Relaxed point defects in NiRuMo2 (I4/mmm)

Each is one defect in a periodic cell, named by the atoms that it adds and removes. Nearby atoms may have rearranged, and its site needn't be the most stable one. Unless it was free, the lattice is the bulk crystal's, which may come from another functional.

One Ni vacancy (Mo32Ni15Ru16), relaxed in r2SCAN:
63
Lattice="0 7.6055 7.5982 7.6055 0 7.5982 15.2111 15.2111 15.1964" pbc="T T T"
Ru 3.803 0 3.799
Ni 1.897 1.897 3.791
Ru 0 3.803 3.799
Ru 3.803 3.803 3.799
Ru 5.689 1.917 7.598
Ni 3.803 3.803 7.598
Ni 7.606 3.809 7.598
Ru 1.917 5.689 7.598
Ru 5.704 5.704 7.598
Ni 3.809 7.606 7.598
Ni 7.606 7.606 7.598
Mo 7.606 1.904 9.461
Mo 5.708 3.81 9.505
Mo 9.503 3.81 9.505
Mo 3.81 5.708 9.505
Mo 7.606 5.712 9.503
Mo 1.904 7.606 9.461
Mo 5.712 7.606 9.503
Mo 9.499 7.606 9.503
Mo 3.81 9.503 9.505
Mo 7.606 9.499 9.503
Ni 5.708 5.708 11.405
Ni 9.503 5.708 11.405
Ru 7.606 7.606 11.432
Ru 11.408 7.606 11.397
Ni 5.708 9.503 11.405
Ni 9.503 9.503 11.405
Ru 7.606 11.408 11.397
Ru 11.408 11.408 11.397
Mo 11.415 5.708 13.29
Mo 9.51 7.606 13.334
Mo 7.606 9.51 13.334
Mo 11.415 9.503 13.29
Mo 5.708 11.415 13.29
Mo 9.503 11.415 13.29
Ru 9.522 9.522 15.196
Ru 13.309 9.507 15.196
Ni 11.408 11.408 15.196
Ni 15.211 11.402 15.196
Ru 9.507 13.309 15.196
Ru 13.294 13.294 15.196
Ni 11.402 15.211 15.196
Mo 13.313 11.401 17.103
Mo 17.109 11.401 17.103
Mo 11.401 13.313 17.103
Mo 15.211 13.307 17.059
Mo 13.307 15.211 17.059
Mo 11.401 17.109 17.103
Ni 13.314 13.314 18.988
Ni 17.108 13.314 18.988
Ru 15.211 15.211 18.961
Ni 13.314 17.108 18.988
Mo 15.211 13.317 20.89
Mo 19.007 13.313 20.888
Mo 13.317 15.211 20.89
Mo 17.105 15.211 20.89
Mo 20.913 15.211 20.932
Mo 15.211 17.105 20.89
Mo 19.007 17.109 20.888
Mo 13.313 19.007 20.888
Mo 17.109 19.007 20.888
Mo 15.211 20.913 20.932
Ru 17.113 17.113 22.795
